Relaxed surfaces of AgHfF6 (C2/m)

Miller indices refer to the conventional cell with roughly a = 8.1 Å, b = 8.3 Å, c = 5.9 Å, beta = 132.6°. A slab's termination, or an adsorbate's site, needn't be the most stable one. Unless it was free, the lattice is the bulk crystal's, which may come from another functional.

A (001) slab (4 Ag, 24 F and 4 Hf atoms), relaxed in r2SCAN:
32
Lattice="5.7672 0 0 -0.33 11.5297 0 0 0 23.1424" pbc="T T F"
F 0.348 0.32 7.522
F 0.194 6.101 7.535
F 4.158 4.313 8.968
F 3.988 10.076 8.969
F 4.318 1.368 9.416
F 1.208 4.213 9.372
Hf 5.589 5.697 9.368
F 4.152 7.131 9.427
F 1.04 9.975 9.372
Hf 5.422 11.459 9.36
Ag 2.785 2.815 9.499
Ag 2.618 8.579 9.506
F 1.407 1.297 9.888
F 1.242 7.063 9.907
F 5.338 5.425 11.328
F 5.171 11.195 11.321
F 3.073 3.231 11.814
F 2.911 8.991 11.821
F 1.403 1.593 13.235
F 1.238 7.359 13.255
Ag 0.027 0.077 13.637
Ag -0.14 5.841 13.643
F 4.26 1.525 13.715
F 4.094 7.288 13.726
Hf 2.823 2.959 13.774
F 1.437 4.444 13.77
Hf 2.66 8.726 13.782
F 1.275 10.211 13.771
F 4.254 4.343 14.174
F 4.094 10.11 14.173
F 2.451 2.555 15.607
F 2.297 8.337 15.62

A (001) slab (4 Ag, 24 F and 4 Hf atoms), relaxed in RPBE:
32
Lattice="5.9114 0 0 -0.0062 11.6982 0 0 0 23.4904" pbc="T T F"
F 5.819 0.499 7.565
F 5.816 6.348 7.565
F 1.275 4.352 9.141
F 4.284 4.478 9.127
F 1.272 10.201 9.141
F 4.281 10.327 9.127
Hf 5.8 0.002 9.441
Hf 5.797 5.852 9.442
Ag 2.842 2.942 9.596
Ag 2.839 8.791 9.596
F 1.413 1.345 9.835
F 4.405 1.481 9.831
F 1.41 7.194 9.835
F 4.402 7.331 9.831
F 5.766 5.427 11.413
F 5.763 11.276 11.413
F 2.801 3.405 12.077
F 2.798 9.254 12.077
F 4.165 1.502 13.66
F 1.246 1.638 13.656
F 4.161 7.351 13.66
F 1.243 7.488 13.656
Ag 5.728 0.042 13.894
Ag 5.724 5.891 13.894
Hf 2.77 2.981 14.049
Hf 2.767 8.83 14.049
F 1.381 4.481 14.35
F 1.378 10.33 14.35
F 4.282 4.355 14.364
F 4.279 10.204 14.364
F 2.751 2.484 15.925
F 2.748 8.333 15.925

A (20-1) slab (10 Ag, 60 F and 10 Hf atoms), relaxed in r2SCAN+rVV10 with the first 24 atoms held:
80
Lattice="5.9182 0 0 0.3124 11.8322 0 0 0 34.7218" pbc="T T F"
F 1.676 1.632 13.916
F 1.832 7.548 13.916
F 3.42 3.331 15.355
F 5.641 5.494 15.411
F 3.576 9.247 15.355
F 5.797 11.41 15.411
F 1.311 1.277 16.85
F 1.467 7.193 16.85
F 4.468 1.388 17.361
Ag 2.987 2.909 17.361
F 1.506 4.43 17.361
Hf 6.024 5.867 17.361
F 4.624 7.304 17.361
Ag 3.143 8.825 17.361
F 1.662 10.346 17.361
Hf 6.18 11.783 17.361
F 4.663 4.541 17.871
F 4.819 10.457 17.871
F 0.332 0.324 19.31
F 0.489 6.24 19.31
F 2.554 2.487 19.367
F 2.71 8.403 19.367
F 4.298 4.186 20.806
F 4.454 10.102 20.806
F 0.101 0.109 7.382
F 0.257 6.025 7.382
F 1.703 1.666 9.107
F 1.859 7.582 9.108
Hf 0.264 0.262 9.267
Hf 0.42 6.178 9.267
F 4.776 1.728 9.363
Ag 3.308 3.226 9.402
F 1.852 4.736 9.355
F 4.932 7.644 9.363
Ag 3.464 9.142 9.402
F 2.008 10.652 9.354
F 4.876 4.751 9.46
F 5.032 10.667 9.46
F 0.331 0.321 11.318
F 0.487 6.237 11.318
F 2.642 2.582 11.503
F 2.799 8.498 11.503
F 4.405 4.282 12.843
F 4.561 10.199 12.843
Ag 0 0 13.381
F 4.46 1.526 13.419
Hf 3.036 2.957 13.392
F 1.649 4.424 13.424
Ag 0.156 5.916 13.381
F 4.616 7.442 13.42
Hf 3.192 8.873 13.392
F 1.805 10.34 13.425
F 4.324 1.394 21.297
Hf 2.938 2.861 21.33
F 1.513 4.292 21.302
Ag 5.973 5.818 21.341
F 4.481 7.31 21.297
Hf 3.094 8.777 21.33
F 1.67 10.208 21.302
Ag 6.13 11.734 21.341
F 1.569 1.535 21.879
F 1.725 7.452 21.878
F 3.331 3.236 23.219
F 3.487 9.152 23.218
F 5.643 5.497 23.404
F 5.799 11.413 23.404
F 1.098 1.067 25.262
Ag 2.666 2.591 25.319
F 1.254 6.983 25.262
Ag 2.822 8.508 25.319
F 4.122 1.081 25.367
F 1.197 4.09 25.359
F 4.278 6.998 25.367
F 1.354 10.006 25.359
Hf 5.71 5.556 25.455
Hf 5.866 11.472 25.455
F 4.271 4.152 25.614
F 4.427 10.068 25.614
F 5.873 5.709 27.339
F 6.029 11.625 27.339
